Relaxed structures: TiN(001) on Ti2N(101) (anti-rutile structure)

The metal film is strained to fit the substrate, and the learned potential PET-MAD placed it. DFT then relaxed the substrate's upper half and the film's two nearest planes, with the rest of the film rigid.

The substrate's slab alone (24 N and 48 Ti atoms), relaxed in r2SCAN+rVV10:
72
Lattice="-5.7764 0 0 0 -14.7748 0 0 0 28.3745" pbc="T T F"
Ti -4.244 -11.367 5.503
Ti -1.361 -10.8 5.5
Ti -4.244 -6.443 5.503
Ti -1.361 -5.875 5.5
Ti -4.244 -1.518 5.503
Ti -1.361 -0.95 5.5
N -3.103 -14.718 5.941
N -0.214 -12.368 5.941
N -3.103 -9.793 5.941
N -0.214 -7.443 5.941
N -3.103 -4.868 5.941
N -0.214 -2.518 5.941
Ti -4.846 -13.869 6.745
Ti -1.957 -13.219 6.743
Ti -4.846 -8.944 6.745
Ti -1.957 -8.294 6.743
Ti -4.846 -4.019 6.745
Ti -1.957 -3.369 6.743
Ti -0.134 -11.336 7.863
Ti -3.022 -10.827 7.863
Ti -0.134 -6.412 7.863
Ti -3.022 -5.902 7.863
Ti -0.134 -1.486 7.863
Ti -3.022 -0.977 7.863
N -4.722 -14.768 8.602
N -1.834 -12.32 8.602
N -4.722 -9.843 8.602
N -1.834 -7.395 8.602
N -4.722 -4.918 8.602
N -1.834 -2.47 8.602
Ti -0.598 -13.774 9.362
Ti -3.486 -13.313 9.362
Ti -0.598 -8.849 9.362
Ti -3.486 -8.388 9.362
Ti -0.598 -3.924 9.362
Ti -3.486 -3.463 9.362
Ti -1.754 -11.331 10.425
Ti -4.642 -10.833 10.425
Ti -1.754 -6.406 10.425
Ti -4.642 -5.908 10.425
Ti -1.754 -1.481 10.425
Ti -4.642 -0.983 10.425
N -3.422 -12.307 11.172
N -0.534 -9.856 11.171
N -3.422 -7.383 11.172
N -0.534 -4.931 11.171
N -3.422 -2.458 11.172
N -0.534 -0.007 11.171
Ti -2.249 -13.817 11.903
Ti -5.137 -13.272 11.903
Ti -2.249 -8.892 11.903
Ti -5.137 -8.347 11.903
Ti -2.249 -3.967 11.903
Ti -5.137 -3.422 11.903
Ti -3.288 -11.422 13.038
Ti -0.4 -10.742 13.037
Ti -3.288 -6.497 13.038
Ti -0.4 -5.817 13.037
Ti -3.288 -1.572 13.038
Ti -0.4 -0.892 13.037
N -5.045 -12.254 13.834
N -2.157 -9.911 13.834
N -5.045 -7.329 13.834
N -2.157 -4.986 13.834
N -5.045 -2.404 13.834
N -2.157 -0.061 13.834
Ti -3.919 -13.844 14.258
Ti -1.034 -13.243 14.257
Ti -3.919 -8.919 14.258
Ti -1.034 -8.319 14.257
Ti -3.919 -3.994 14.258
Ti -1.034 -3.393 14.257

The strained film alone (40 N and 40 Ti atoms), relaxed in r2SCAN+rVV10:
80
Lattice="-5.7764 0 0 0 -14.7748 0 0 0 28.3745" pbc="T T F"
N -5.76 -14.491 16.416
N -2.872 -14.491 16.416
N -5.76 -11.537 16.416
N -2.872 -11.537 16.416
N -5.76 -8.582 16.416
N -2.872 -8.582 16.416
N -5.76 -5.627 16.416
N -2.872 -5.627 16.416
N -5.76 -2.672 16.416
N -2.872 -2.672 16.416
Ti -4.316 -13.014 16.584
Ti -1.428 -13.014 16.584
Ti -4.316 -10.059 16.584
Ti -1.428 -10.059 16.584
Ti -4.316 -7.104 16.584
Ti -1.428 -7.104 16.584
Ti -4.316 -4.149 16.584
Ti -1.428 -4.149 16.584
Ti -4.316 -1.194 16.584
Ti -1.428 -1.194 16.584
Ti -5.76 -14.491 18.601
Ti -2.872 -14.491 18.601
N -4.316 -13.014 18.604
N -1.428 -13.014 18.604
Ti -5.76 -11.536 18.601
Ti -2.872 -11.536 18.601
N -4.316 -10.059 18.604
N -1.428 -10.059 18.604
Ti -5.76 -8.581 18.601
Ti -2.872 -8.581 18.601
N -4.316 -7.104 18.604
N -1.428 -7.104 18.604
Ti -5.76 -5.626 18.601
Ti -2.872 -5.626 18.601
N -4.316 -4.149 18.604
N -1.428 -4.149 18.604
Ti -5.76 -2.671 18.601
Ti -2.872 -2.671 18.601
N -4.316 -1.194 18.604
N -1.428 -1.194 18.604
N -5.76 -14.492 20.75
N -2.872 -14.492 20.75
Ti -4.316 -13.014 20.749
Ti -1.428 -13.014 20.749
N -5.76 -11.537 20.75
N -2.872 -11.537 20.75
Ti -4.316 -10.059 20.749
Ti -1.428 -10.059 20.749
N -5.76 -8.582 20.75
N -2.872 -8.582 20.75
Ti -4.316 -7.104 20.749
Ti -1.428 -7.104 20.749
N -5.76 -5.627 20.75
N -2.872 -5.627 20.75
Ti -4.316 -4.149 20.749
Ti -1.428 -4.149 20.749
N -5.76 -2.672 20.75
N -2.872 -2.672 20.75
Ti -4.316 -1.194 20.749
Ti -1.428 -1.194 20.749
Ti -5.76 -14.492 22.862
Ti -2.872 -14.492 22.862
N -4.316 -13.014 22.862
N -1.428 -13.014 22.862
Ti -5.76 -11.537 22.862
Ti -2.872 -11.537 22.862
N -4.316 -10.059 22.862
N -1.428 -10.059 22.862
Ti -5.76 -8.582 22.862
Ti -2.872 -8.582 22.862
N -4.316 -7.104 22.862
N -1.428 -7.104 22.862
Ti -5.76 -5.627 22.862
Ti -2.872 -5.627 22.862
N -4.316 -4.149 22.862
N -1.428 -4.149 22.862
Ti -5.76 -2.672 22.862
Ti -2.872 -2.672 22.862
N -4.316 -1.194 22.862
N -1.428 -1.194 22.862
